Relaxed structures from a DFT study of Cl substituting for Ti at the (113) twin boundary in C54 TiSi2

They can include metastable forms and reference structures, such as a clean host or a free molecule. Learned potentials proposed many of the starting structures, and made any amorphous part.

A slab (96 Si and 48 Ti atoms), relaxed in r2SCAN with the first 20 atoms held:
144
Lattice="9.5151 0 0 3.6002 7.5218 0 0 0 40.75" pbc="T T F"
Si 5.832 3.123 18.405
Si 10.589 3.123 18.405
Si 4.633 6.003 18.535
Si 9.391 6.003 18.535
Ti 3.577 1.875 18.972
Ti 8.335 1.875 18.972
Si 1.158 0.936 19.682
Si 5.915 0.936 19.682
Ti 2.395 4.929 19.682
Ti 7.152 4.929 19.682
Si 4.847 6.037 20.796
Si 9.605 6.037 20.796
Si 2.337 2.722 20.983
Si 7.095 2.722 20.983
Si 7.171 7.128 21.169
Si 11.928 7.128 21.169
Ti 4.743 3.61 21.492
Ti 9.501 3.61 21.492
Ti 1.103 0.764 22.145
Ti 5.861 0.764 22.145
Si 3.618 1.437 6.501
Si 8.375 1.437 6.501
Si 5.987 4.774 6.723
Si 10.745 4.774 6.723
Si 1.206 0.368 7.07
Si 5.963 0.368 7.07
Ti 3.626 3.853 7.303
Ti 8.384 3.853 7.303
Si 5.995 2.652 7.944
Si 10.753 2.652 7.944
Ti 7.216 6.765 7.853
Ti 11.974 6.765 7.853
Si 4.798 5.711 8.592
Si 9.556 5.711 8.592
Si 3.583 1.589 8.893
Si 8.341 1.589 8.893
Si 2.405 4.487 9.41
Si 7.162 4.487 9.41
Ti 1.213 0.486 9.661
Ti 5.97 0.486 9.661
Ti 4.812 3.352 10.214
Ti 9.57 3.352 10.214
Si 7.217 6.82 10.403
Si 11.974 6.82 10.403
Si 2.438 2.229 11.026
Si 7.196 2.229 11.026
Si 4.761 5.723 11.156
Si 9.518 5.723 11.156
Si 4.736 1.112 11.779
Si 9.494 1.112 11.779
Ti 2.407 4.583 11.959
Ti 7.164 4.583 11.959
Ti 5.988 7.487 12.543
Ti 10.746 7.487 12.543
Si 4.803 3.428 12.766
Si 9.561 3.428 12.766
Si 3.641 6.334 13.337
Si 8.399 6.334 13.337
Si 2.361 2.324 13.533
Si 7.119 2.324 13.533
Si 5.946 5.223 14.09
Si 10.703 5.223 14.09
Ti 4.768 1.169 14.316
Ti 9.525 1.169 14.316
Ti 3.588 4.081 14.92
Ti 8.346 4.081 14.92
Si 2.418 0.014 15.095
Si 7.175 0.014 15.095
Si 5.989 2.917 15.717
Si 10.747 2.917 15.717
Si 3.559 6.45 15.858
Si 8.317 6.45 15.858
Si 3.535 1.816 16.439
Si 8.293 1.816 16.439
Ti 5.987 5.264 16.627
Ti 10.745 5.264 16.627
Ti 1.188 0.714 17.243
Ti 5.945 0.714 17.243
Si 3.605 4.074 17.487
Si 8.362 4.074 17.487
Si 7.144 7.067 18.029
Si 11.901 7.067 18.028
Si 2.359 4.873 22.314
Si 7.115 4.873 22.313
Si 3.53 1.903 22.945
Si 8.288 1.903 22.948
Si 4.796 5.929 23.192
Si 9.557 5.93 23.194
Si 5.937 3.078 23.689
Si 10.695 3.079 23.692
Ti 7.149 7.059 23.847
Ti 11.907 7.059 23.851
Ti 3.537 4.168 24.488
Ti 8.295 4.167 24.485
Si 1.136 0.721 24.68
Si 5.896 0.722 24.68
Si 5.934 5.321 25.293
Si 10.692 5.324 25.305
Si 3.586 1.816 25.451
Si 8.347 1.817 25.458
Si 3.605 6.433 26.027
Si 8.363 6.438 26.021
Ti 5.947 2.955 26.237
Ti 10.704 2.957 26.244
Ti 2.356 0.065 26.822
Ti 7.111 0.07 26.828
Si 3.534 4.117 27.026
Si 8.296 4.121 27.017
Si 4.699 1.212 27.603
Si 9.469 1.206 27.621
Si 5.976 5.225 27.767
Si 10.755 5.237 27.793
Si 2.416 2.302 28.407
Si 7.18 2.314 28.396
Ti 3.596 6.368 28.575
Ti 8.351 6.38 28.57
Ti 4.764 3.463 29.137
Ti 9.533 3.477 29.121
Si 7.107 0.003 29.386
Si 5.952 7.497 29.382
Si 7.099 4.595 29.902
Si 2.385 4.591 29.959
Si 4.832 1.088 30.123
Si 9.563 1.118 30.147
Si 4.802 5.691 30.708
Si 9.57 5.767 30.714
Ti 2.428 2.233 31.005
Ti 7.154 2.196 31.006
Ti 7.164 6.786 31.522
Ti 11.974 6.859 31.486
Si 4.856 3.437 31.626
Si 9.574 3.426 31.582
Si 1.253 0.355 32.214
Si 7.45 4.37 32.291
Si 5.237 0.922 32.538
Si 2.208 4.536 32.5
Ti 4.648 5.532 33.249
Ti 9.456 5.955 33.244
Si 7.46 0.838 33.412
Ti 10.549 2.491 33.572
Si 3.563 2.849 33.633
Ti 6.114 2.979 33.823
Si 7.058 5.533 34.218
Si 11.829 6.186 34.235

A slab (1 Cl, 96 Si and 47 Ti atoms), relaxed in r2SCAN with the first 20 atoms held:
144
Lattice="9.5151 0 0 3.6002 7.5218 0 0 0 40.75" pbc="T T F"
Si 5.832 3.123 18.405
Si 10.589 3.123 18.405
Si 4.633 6.003 18.535
Si 9.391 6.003 18.535
Ti 3.577 1.875 18.972
Ti 8.335 1.875 18.972
Si 1.158 0.936 19.682
Si 5.915 0.936 19.682
Ti 2.395 4.929 19.682
Ti 7.152 4.929 19.682
Si 4.847 6.037 20.796
Si 9.605 6.037 20.796
Si 2.337 2.722 20.983
Si 7.095 2.722 20.983
Si 7.171 7.128 21.169
Si 11.928 7.128 21.169
Ti 4.743 3.61 21.492
Ti 9.501 3.61 21.492
Ti 1.103 0.764 22.145
Ti 5.861 0.764 22.145
Si 3.622 1.437 6.5
Si 8.38 1.437 6.5
Si 5.986 4.774 6.723
Si 10.744 4.774 6.722
Si 1.207 0.368 7.071
Si 5.965 0.368 7.07
Ti 3.626 3.853 7.303
Ti 8.383 3.853 7.303
Si 5.994 2.652 7.944
Si 10.752 2.652 7.944
Ti 7.216 6.765 7.853
Ti 11.974 6.765 7.853
Si 4.798 5.711 8.592
Si 9.556 5.711 8.592
Si 3.582 1.589 8.893
Si 8.34 1.589 8.893
Si 2.404 4.487 9.41
Si 7.162 4.487 9.41
Ti 1.212 0.486 9.661
Ti 5.97 0.486 9.661
Ti 4.811 3.352 10.214
Ti 9.569 3.352 10.214
Si 7.216 6.82 10.403
Si 11.974 6.82 10.403
Si 2.438 2.229 11.026
Si 7.195 2.229 11.026
Si 4.76 5.723 11.156
Si 9.518 5.723 11.156
Si 4.736 1.112 11.779
Si 9.494 1.112 11.779
Ti 2.406 4.583 11.959
Ti 7.164 4.583 11.959
Ti 5.988 7.487 12.543
Ti 10.745 7.487 12.543
Si 4.802 3.428 12.766
Si 9.56 3.428 12.766
Si 3.641 6.334 13.337
Si 8.398 6.334 13.337
Si 2.361 2.324 13.533
Si 7.119 2.324 13.533
Si 5.945 5.223 14.09
Si 10.703 5.223 14.09
Ti 4.767 1.169 14.316
Ti 9.525 1.169 14.316
Ti 3.588 4.081 14.92
Ti 8.346 4.081 14.92
Si 2.417 0.014 15.095
Si 7.175 0.014 15.095
Si 5.989 2.917 15.717
Si 10.747 2.917 15.717
Si 3.559 6.45 15.858
Si 8.316 6.45 15.858
Si 3.535 1.816 16.439
Si 8.292 1.816 16.439
Ti 5.987 5.264 16.628
Ti 10.744 5.264 16.627
Ti 1.187 0.714 17.243
Ti 5.945 0.714 17.244
Si 3.605 4.074 17.487
Si 8.362 4.074 17.487
Si 7.144 7.067 18.029
Si 11.901 7.067 18.028
Si 2.358 4.874 22.315
Si 7.119 4.874 22.312
Si 3.532 1.902 22.947
Si 8.291 1.901 22.945
Si 4.797 5.928 23.192
Si 9.559 5.927 23.193
Si 5.936 3.08 23.686
Si 10.694 3.076 23.692
Ti 7.15 7.06 23.849
Ti 11.906 7.058 23.851
Ti 3.538 4.165 24.491
Ti 8.295 4.169 24.489
Si 1.135 0.721 24.68
Si 5.893 0.724 24.678
Si 5.939 5.326 25.295
Si 10.69 5.324 25.309
Si 3.588 1.814 25.457
Si 8.342 1.82 25.453
Si 3.604 6.43 26.022
Si 8.361 6.44 26.026
Ti 5.945 2.962 26.228
Ti 10.704 2.954 26.241
Ti 2.355 0.065 26.828
Ti 7.112 0.06 26.816
Si 3.539 4.114 27.035
Si 8.301 4.128 27.029
Si 4.708 1.219 27.617
Si 9.477 1.199 27.603
Si 5.961 5.228 27.771
Si 10.739 5.22 27.799
Si 7.168 2.316 28.343
Si 2.401 2.309 28.397
Ti 3.585 6.368 28.559
Ti 8.343 6.396 28.571
Ti 4.753 3.471 29.194
Ti 9.51 3.458 29.182
Si 5.967 7.508 29.388
Si 10.695 7.515 29.375
Si 7.099 4.64 29.885
Si 2.346 4.625 29.982
Si 9.523 1.082 30.107
Si 4.821 1.084 30.167
Si 9.555 5.702 30.707
Si 4.764 5.775 30.732
Ti 2.454 2.241 30.944
Ti 7.187 2.28 30.856
Ti 11.894 6.84 31.532
Ti 7.103 6.91 31.635
Si 9.648 3.328 31.806
Si 4.763 3.509 31.771
Si 7.415 4.426 32.224
Si 0.986 0.531 32.264
Si 6.069 0.484 32.319
Si 2.332 4.334 32.482
Si 4.042 1.541 32.95
Si 8.376 1.633 33.093
Ti 4.688 5.703 33.242
Ti 9.527 5.63 33.262
Ti 6.189 2.846 33.772
Si 7.054 5.45 34.225
Si 11.851 5.894 34.171
Cl 4.212 2.192 35.101

A slab (96 Si and 48 Ti atoms), relaxed in r2SCAN with the first 20 atoms held:
144
Lattice="9.5151 0 0 3.6002 7.5218 0 0 0 40.75" pbc="T T F"
Si 5.832 3.123 18.405
Si 10.589 3.123 18.405
Si 4.633 6.003 18.535
Si 9.391 6.003 18.535
Ti 3.577 1.875 18.972
Ti 8.335 1.875 18.972
Si 1.158 0.936 19.682
Si 5.915 0.936 19.682
Ti 2.395 4.929 19.682
Ti 7.152 4.929 19.682
Si 4.847 6.037 20.796
Si 9.605 6.037 20.796
Si 2.337 2.722 20.983
Si 7.095 2.722 20.983
Si 7.171 7.128 21.169
Si 11.928 7.128 21.169
Ti 4.743 3.61 21.492
Ti 9.501 3.61 21.492
Ti 1.103 0.764 22.145
Ti 5.861 0.764 22.145
Si 3.617 1.438 6.501
Si 8.374 1.438 6.501
Si 5.987 4.774 6.723
Si 10.744 4.774 6.723
Si 1.205 0.368 7.07
Si 5.963 0.368 7.07
Ti 3.626 3.853 7.304
Ti 8.383 3.853 7.304
Si 5.994 2.652 7.944
Si 10.752 2.652 7.944
Ti 7.216 6.765 7.853
Ti 11.974 6.765 7.853
Si 4.798 5.711 8.592
Si 9.555 5.711 8.592
Si 3.582 1.589 8.893
Si 8.34 1.589 8.893
Si 2.404 4.487 9.41
Si 7.162 4.487 9.41
Ti 1.212 0.486 9.661
Ti 5.97 0.486 9.661
Ti 4.811 3.353 10.214
Ti 9.569 3.353 10.214
Si 7.216 6.82 10.403
Si 11.973 6.82 10.404
Si 2.437 2.23 11.026
Si 7.195 2.23 11.026
Si 4.76 5.723 11.156
Si 9.518 5.723 11.156
Si 4.736 1.112 11.779
Si 9.493 1.112 11.779
Ti 2.406 4.583 11.959
Ti 7.164 4.583 11.959
Ti 5.987 7.487 12.543
Ti 10.745 7.487 12.543
Si 4.802 3.429 12.766
Si 9.56 3.429 12.766
Si 3.64 6.334 13.337
Si 8.398 6.334 13.337
Si 2.361 2.324 13.533
Si 7.118 2.324 13.533
Si 5.945 5.223 14.09
Si 10.703 5.223 14.09
Ti 4.767 1.169 14.316
Ti 9.524 1.169 14.316
Ti 3.588 4.081 14.92
Ti 8.345 4.081 14.92
Si 2.417 0.014 15.095
Si 7.175 0.014 15.095
Si 5.989 2.918 15.717
Si 10.746 2.917 15.717
Si 3.559 6.45 15.858
Si 8.316 6.45 15.858
Si 3.534 1.816 16.439
Si 8.292 1.816 16.439
Ti 5.987 5.265 16.627
Ti 10.744 5.264 16.627
Ti 1.187 0.714 17.243
Ti 5.944 0.714 17.244
Si 3.604 4.074 17.487
Si 8.362 4.074 17.487
Si 7.143 7.067 18.029
Si 11.901 7.067 18.029
Si 2.359 4.874 22.314
Si 7.114 4.874 22.314
Si 3.533 1.901 22.949
Si 8.289 1.903 22.947
Si 4.8 5.926 23.194
Si 9.554 5.929 23.193
Si 5.936 3.079 23.691
Si 10.692 3.078 23.687
Ti 7.147 7.058 23.85
Ti 11.907 7.06 23.849
Ti 3.535 4.166 24.49
Ti 8.295 4.167 24.488
Si 1.136 0.721 24.68
Si 5.892 0.722 24.681
Si 5.934 5.323 25.305
Si 10.694 5.327 25.299
Si 3.589 1.814 25.457
Si 8.342 1.817 25.457
Si 3.6 6.437 26.026
Si 8.361 6.435 26.026
Ti 5.943 2.954 26.239
Ti 10.698 2.96 26.226
Ti 2.356 0.059 26.826
Ti 7.109 0.064 26.824
Si 3.541 4.119 27.029
Si 8.293 4.122 27.03
Si 4.714 1.208 27.634
Si 9.469 1.21 27.612
Si 5.981 5.223 27.791
Si 10.722 5.226 27.779
Si 2.402 2.305 28.35
Si 7.167 2.319 28.375
Ti 3.592 6.378 28.57
Ti 8.337 6.379 28.565
Ti 4.756 3.467 29.176
Ti 9.506 3.469 29.182
Si 5.93 7.487 29.4
Si 10.696 7.507 29.393
Si 2.359 4.631 29.903
Si 7.102 4.656 29.953
Si 9.551 1.09 30.14
Si 4.763 1.091 30.158
Si 9.515 5.721 30.716
Ti 2.398 2.252 30.844
Si 4.766 5.67 30.762
Ti 7.159 2.288 30.907
Ti 11.92 6.84 31.562
Ti 7.103 6.939 31.664
Si 4.681 3.27 31.774
Si 9.523 3.389 31.801
Si 6.066 0.482 32.223
Si 1.063 0.518 32.327
Si 2.253 4.403 32.31
Si 7.203 4.47 32.389
Si 8.423 1.689 33.14
Ti 4.715 5.578 33.279
Ti 9.491 5.684 33.261
Ti 2.906 2.227 33.447
Ti 6.093 2.66 33.766
Si 4.608 0.444 34.019
Si 11.882 5.66 34.232
Si 7.065 5.776 34.303

A slab (1 Cl, 96 Si and 47 Ti atoms), relaxed in r2SCAN with the first 20 atoms held:
144
Lattice="9.5151 0 0 3.6002 7.5218 0 0 0 40.75" pbc="T T F"
Si 5.832 3.123 18.405
Si 10.589 3.123 18.405
Si 4.633 6.003 18.535
Si 9.391 6.003 18.535
Ti 3.577 1.875 18.972
Ti 8.335 1.875 18.972
Si 1.158 0.936 19.682
Si 5.915 0.936 19.682
Ti 2.395 4.929 19.682
Ti 7.152 4.929 19.682
Si 4.847 6.037 20.796
Si 9.605 6.037 20.796
Si 2.337 2.722 20.983
Si 7.095 2.722 20.983
Si 7.171 7.128 21.169
Si 11.928 7.128 21.169
Ti 4.743 3.61 21.492
Ti 9.501 3.61 21.492
Ti 1.103 0.764 22.145
Ti 5.861 0.764 22.145
Si 3.618 1.437 6.501
Si 8.376 1.437 6.5
Si 5.986 4.774 6.721
Si 10.743 4.774 6.723
Si 1.205 0.368 7.07
Si 5.964 0.368 7.07
Ti 3.626 3.853 7.303
Ti 8.383 3.853 7.303
Si 5.994 2.652 7.944
Si 10.752 2.652 7.943
Ti 7.216 6.765 7.853
Ti 11.973 6.765 7.853
Si 4.798 5.711 8.592
Si 9.555 5.711 8.593
Si 3.583 1.588 8.893
Si 8.34 1.589 8.892
Si 2.404 4.487 9.409
Si 7.162 4.487 9.41
Ti 1.212 0.486 9.661
Ti 5.969 0.486 9.661
Ti 4.811 3.353 10.213
Ti 9.569 3.352 10.214
Si 7.216 6.82 10.403
Si 11.973 6.82 10.403
Si 2.437 2.229 11.026
Si 7.195 2.23 11.026
Si 4.76 5.723 11.156
Si 9.517 5.723 11.156
Si 4.736 1.112 11.779
Si 9.493 1.112 11.779
Ti 2.406 4.583 11.959
Ti 7.164 4.583 11.959
Ti 5.987 7.487 12.543
Ti 10.745 7.487 12.543
Si 4.802 3.428 12.765
Si 9.56 3.428 12.765
Si 3.64 6.334 13.337
Si 8.398 6.334 13.337
Si 2.361 2.324 13.533
Si 7.119 2.324 13.533
Si 5.945 5.223 14.09
Si 10.703 5.223 14.09
Ti 4.767 1.169 14.316
Ti 9.525 1.169 14.316
Ti 3.588 4.081 14.92
Ti 8.345 4.081 14.92
Si 2.417 0.014 15.095
Si 7.175 0.014 15.095
Si 5.989 2.917 15.717
Si 10.746 2.917 15.717
Si 3.559 6.45 15.858
Si 8.316 6.45 15.858
Si 3.535 1.816 16.439
Si 8.292 1.816 16.439
Ti 5.987 5.264 16.627
Ti 10.744 5.264 16.627
Ti 1.187 0.714 17.243
Ti 5.945 0.714 17.243
Si 3.605 4.074 17.487
Si 8.362 4.074 17.487
Si 7.144 7.067 18.029
Si 11.901 7.067 18.029
Si 2.359 4.873 22.314
Si 7.117 4.873 22.315
Si 3.53 1.901 22.946
Si 8.289 1.903 22.946
Si 4.798 5.929 23.193
Si 9.556 5.927 23.192
Si 5.936 3.077 23.691
Si 10.694 3.079 23.69
Ti 11.907 7.06 23.848
Ti 7.149 7.058 23.853
Ti 3.537 4.168 24.489
Ti 8.293 4.169 24.491
Si 1.136 0.722 24.681
Si 5.893 0.72 24.681
Si 5.933 5.322 25.3
Si 10.692 5.325 25.294
Si 3.588 1.814 25.455
Si 8.347 1.816 25.452
Si 3.602 6.437 26.023
Si 8.364 6.431 26.037
Ti 5.945 2.953 26.239
Ti 10.7 2.96 26.238
Ti 2.355 0.061 26.823
Ti 7.116 0.068 26.82
Si 3.541 4.119 27.025
Si 8.287 4.115 27.025
Si 4.713 1.193 27.613
Si 9.464 1.212 27.613
Si 5.968 5.23 27.783
Si 10.699 5.245 27.774
Si 2.417 2.298 28.364
Si 7.165 2.287 28.395
Ti 3.582 6.382 28.562
Ti 8.352 6.357 28.598
Ti 9.513 3.469 29.143
Ti 4.766 3.461 29.16
Si 5.95 7.495 29.385
Si 10.687 7.479 29.389
Si 2.348 4.595 29.824
Si 7.083 4.602 29.916
Si 4.79 1.076 30.123
Si 9.551 1.101 30.135
Si 4.749 5.742 30.719
Ti 2.443 2.237 30.914
Si 9.473 5.772 30.912
Ti 7.2 2.231 30.966
Ti 7.043 6.876 31.626
Ti 11.868 6.927 31.581
Si 4.857 3.408 31.73
Si 9.683 3.39 31.654
Si 2.607 4.439 32.141
Si 5.787 0.396 32.243
Si 1.058 0.546 32.308
Si 7.498 4.422 32.286
Si 3.886 1.671 33.156
Ti 4.569 5.706 33.242
Si 8.701 1.957 33.301
Ti 6.253 2.625 33.68
Ti 1.58 2.804 33.713
Si 11.631 5.385 34.119
Si 6.736 5.206 34.319
Cl 8.162 5.699 35.762

A slab (1 Cl, 96 Si and 47 Ti atoms), relaxed in r2SCAN with the first 20 atoms held:
144
Lattice="9.5151 0 0 3.6002 7.5218 0 0 0 40.75" pbc="T T F"
Si 5.832 3.123 18.405
Si 10.589 3.123 18.405
Si 4.633 6.003 18.535
Si 9.391 6.003 18.535
Ti 3.577 1.875 18.972
Ti 8.335 1.875 18.972
Si 1.158 0.936 19.682
Si 5.915 0.936 19.682
Ti 2.395 4.929 19.682
Ti 7.152 4.929 19.682
Si 4.847 6.037 20.796
Si 9.605 6.037 20.796
Si 2.337 2.722 20.983
Si 7.095 2.722 20.983
Si 7.171 7.128 21.169
Si 11.928 7.128 21.169
Ti 4.743 3.61 21.492
Ti 9.501 3.61 21.492
Ti 1.103 0.764 22.145
Ti 5.861 0.764 22.145
Si 3.618 1.437 6.501
Si 8.374 1.437 6.501
Si 5.987 4.774 6.722
Si 10.744 4.774 6.723
Si 1.205 0.368 7.07
Si 5.963 0.368 7.07
Ti 3.626 3.853 7.303
Ti 8.384 3.853 7.303
Si 5.995 2.652 7.944
Si 10.753 2.652 7.944
Ti 7.216 6.765 7.853
Ti 11.974 6.765 7.853
Si 4.798 5.711 8.592
Si 9.556 5.711 8.593
Si 3.583 1.588 8.893
Si 8.341 1.589 8.893
Si 2.405 4.487 9.41
Si 7.162 4.487 9.41
Ti 1.213 0.486 9.661
Ti 5.97 0.486 9.661
Ti 4.812 3.352 10.214
Ti 9.569 3.352 10.214
Si 7.216 6.82 10.403
Si 11.974 6.82 10.403
Si 2.438 2.229 11.026
Si 7.196 2.229 11.026
Si 4.761 5.723 11.156
Si 9.518 5.723 11.156
Si 4.736 1.112 11.779
Si 9.494 1.112 11.779
Ti 2.407 4.582 11.959
Ti 7.164 4.582 11.959
Ti 5.988 7.486 12.543
Ti 10.746 7.486 12.543
Si 4.803 3.428 12.766
Si 9.561 3.428 12.766
Si 3.641 6.334 13.337
Si 8.399 6.334 13.337
Si 2.361 2.324 13.533
Si 7.119 2.324 13.533
Si 5.946 5.223 14.09
Si 10.703 5.223 14.09
Ti 4.768 1.169 14.316
Ti 9.525 1.169 14.316
Ti 3.588 4.081 14.92
Ti 8.346 4.081 14.92
Si 2.418 0.014 15.095
Si 7.176 0.014 15.095
Si 5.989 2.917 15.717
Si 10.747 2.917 15.717
Si 3.559 6.45 15.858
Si 8.317 6.45 15.858
Si 3.535 1.816 16.439
Si 8.293 1.815 16.439
Ti 5.987 5.264 16.628
Ti 10.745 5.264 16.627
Ti 1.188 0.714 17.243
Ti 5.945 0.714 17.243
Si 3.605 4.074 17.487
Si 8.362 4.074 17.487
Si 7.144 7.067 18.028
Si 11.901 7.067 18.028
Si 2.357 4.874 22.313
Si 7.117 4.873 22.313
Si 3.532 1.902 22.944
Si 8.288 1.904 22.948
Si 4.797 5.93 23.192
Si 9.557 5.928 23.195
Si 5.938 3.079 23.689
Si 10.693 3.079 23.692
Ti 7.149 7.059 23.847
Ti 11.905 7.059 23.849
Ti 3.537 4.167 24.483
Ti 8.294 4.167 24.487
Si 1.136 0.722 24.68
Si 5.894 0.722 24.68
Si 5.932 5.323 25.298
Si 10.69 5.323 25.307
Si 3.58 1.818 25.449
Si 8.344 1.821 25.459
Si 3.602 6.433 26.021
Si 8.361 6.434 26.021
Ti 5.946 2.959 26.237
Ti 10.703 2.956 26.246
Ti 2.352 0.068 26.826
Ti 7.11 0.068 26.825
Si 3.532 4.121 27.019
Si 8.298 4.12 27.028
Si 4.705 1.206 27.589
Si 9.472 1.207 27.617
Si 5.988 5.22 27.772
Si 10.75 5.23 27.795
Si 2.406 2.313 28.413
Si 7.178 2.317 28.399
Ti 3.596 6.367 28.558
Ti 8.345 6.378 28.567
Ti 4.757 3.462 29.137
Ti 9.529 3.48 29.151
Si 7.093 0.005 29.381
Si 5.965 7.512 29.381
Si 7.124 4.585 29.943
Si 2.376 4.6 29.962
Si 4.828 1.075 30.1
Si 9.538 1.139 30.138
Si 4.813 5.7 30.69
Si 9.583 5.721 30.71
Ti 2.487 2.245 31.03
Ti 7.184 2.174 31.011
Ti 11.986 6.84 31.434
Ti 7.139 6.753 31.522
Si 4.95 3.446 31.614
Si 9.656 3.399 31.698
Si 1.199 0.375 32.136
Si 7.511 4.296 32.364
Si 5.101 0.956 32.531
Si 11.674 4.532 32.467
Ti 4.608 5.589 33.23
Ti 9.42 5.97 33.223
Si 7.326 0.732 33.275
Si 3.6 2.848 33.461
Ti 6.124 2.911 34.029
Si 7.002 5.652 34.132
Si 11.794 6.172 34.199
Cl 6.379 2.687 36.223

A slab (96 Si and 48 Ti atoms), relaxed in r2SCAN with the first 20 atoms held:
144
Lattice="9.5151 0 0 3.6002 7.5218 0 0 0 40.75" pbc="T T F"
Si 5.832 3.123 18.405
Si 10.589 3.123 18.405
Si 4.633 6.003 18.535
Si 9.391 6.003 18.535
Ti 3.577 1.875 18.972
Ti 8.335 1.875 18.972
Si 1.158 0.936 19.682
Si 5.915 0.936 19.682
Ti 2.395 4.929 19.682
Ti 7.152 4.929 19.682
Si 4.847 6.037 20.796
Si 9.605 6.037 20.796
Si 2.337 2.722 20.983
Si 7.095 2.722 20.983
Si 7.171 7.128 21.169
Si 11.928 7.128 21.169
Ti 4.743 3.61 21.492
Ti 9.501 3.61 21.492
Ti 1.103 0.764 22.145
Ti 5.861 0.764 22.145
Si 3.619 1.437 6.501
Si 8.377 1.437 6.501
Si 5.987 4.774 6.723
Si 10.745 4.774 6.723
Si 1.206 0.368 7.071
Si 5.964 0.368 7.071
Ti 3.626 3.853 7.304
Ti 8.384 3.853 7.304
Si 5.995 2.652 7.944
Si 10.753 2.652 7.944
Ti 7.216 6.765 7.853
Ti 11.974 6.765 7.853
Si 4.798 5.711 8.593
Si 9.556 5.711 8.593
Si 3.583 1.589 8.893
Si 8.34 1.589 8.893
Si 2.405 4.487 9.41
Si 7.162 4.487 9.41
Ti 1.212 0.486 9.661
Ti 5.97 0.486 9.661
Ti 4.812 3.353 10.214
Ti 9.569 3.353 10.214
Si 7.216 6.82 10.404
Si 11.974 6.82 10.404
Si 2.438 2.229 11.027
Si 7.195 2.23 11.027
Si 4.76 5.723 11.157
Si 9.518 5.723 11.157
Si 4.736 1.112 11.78
Si 9.494 1.112 11.78
Ti 2.407 4.583 11.959
Ti 7.164 4.583 11.96
Ti 5.988 7.487 12.543
Ti 10.745 7.487 12.543
Si 4.803 3.428 12.766
Si 9.56 3.428 12.766
Si 3.641 6.334 13.338
Si 8.399 6.334 13.338
Si 2.361 2.324 13.533
Si 7.119 2.324 13.533
Si 5.946 5.223 14.09
Si 10.703 5.223 14.09
Ti 4.768 1.169 14.316
Ti 9.525 1.169 14.316
Ti 3.588 4.081 14.92
Ti 8.346 4.081 14.92
Si 2.418 0.014 15.095
Si 7.175 0.014 15.095
Si 5.989 2.918 15.718
Si 10.747 2.917 15.717
Si 3.559 6.45 15.858
Si 8.317 6.45 15.858
Si 3.535 1.815 16.439
Si 8.293 1.816 16.439
Ti 5.987 5.264 16.628
Ti 10.745 5.264 16.627
Ti 1.188 0.714 17.244
Ti 5.945 0.714 17.244
Si 3.605 4.074 17.487
Si 8.362 4.074 17.487
Si 7.144 7.067 18.029
Si 11.901 7.067 18.028
Si 2.359 4.873 22.314
Si 7.116 4.873 22.313
Si 3.531 1.903 22.945
Si 8.289 1.903 22.947
Si 4.796 5.93 23.191
Si 9.557 5.928 23.192
Si 5.938 3.078 23.689
Si 10.695 3.078 23.692
Ti 7.148 7.059 23.848
Ti 11.905 7.059 23.85
Ti 3.538 4.167 24.487
Ti 8.296 4.167 24.485
Si 1.135 0.721 24.68
Si 5.898 0.721 24.678
Si 5.934 5.321 25.295
Si 10.69 5.324 25.306
Si 3.58 1.82 25.45
Si 8.349 1.817 25.457
Si 3.604 6.431 26.024
Si 8.366 6.431 26.02
Ti 5.952 2.955 26.239
Ti 10.703 2.957 26.245
Ti 2.355 0.065 26.818
Ti 7.115 0.068 26.82
Si 3.538 4.113 27.024
Si 8.292 4.12 27.021
Si 4.716 1.204 27.583
Si 9.469 1.204 27.621
Si 5.98 5.223 27.767
Si 10.756 5.236 27.794
Si 2.408 2.306 28.398
Si 7.177 2.308 28.399
Ti 3.601 6.366 28.573
Ti 8.341 6.386 28.57
Ti 9.537 3.467 29.125
Ti 4.756 3.471 29.151
Si 5.933 7.506 29.377
Si 10.708 7.514 29.379
Si 7.141 4.579 29.898
Si 2.383 4.61 29.977
Si 4.763 1.099 30.078
Si 9.556 1.102 30.165
Si 4.788 5.694 30.737
Si 9.56 5.732 30.703
Ti 2.447 2.243 30.99
Ti 7.226 2.223 31.01
Ti 7.156 6.844 31.495
Ti 11.926 6.861 31.513
Si 4.895 3.389 31.63
Si 9.588 3.407 31.58
Si 1.175 0.385 32.236
Si 5.615 0.628 32.277
Si 7.281 4.462 32.315
Si 11.645 4.461 32.469
Ti 4.845 5.541 33.289
Ti 9.478 5.827 33.283
Si 3.537 2.892 33.505
Si 7.53 0.72 33.595
Ti 6.035 2.8 33.807
Ti 8.805 2.956 33.812
Si 11.935 6.005 34.229
Si 7.277 4.96 34.568
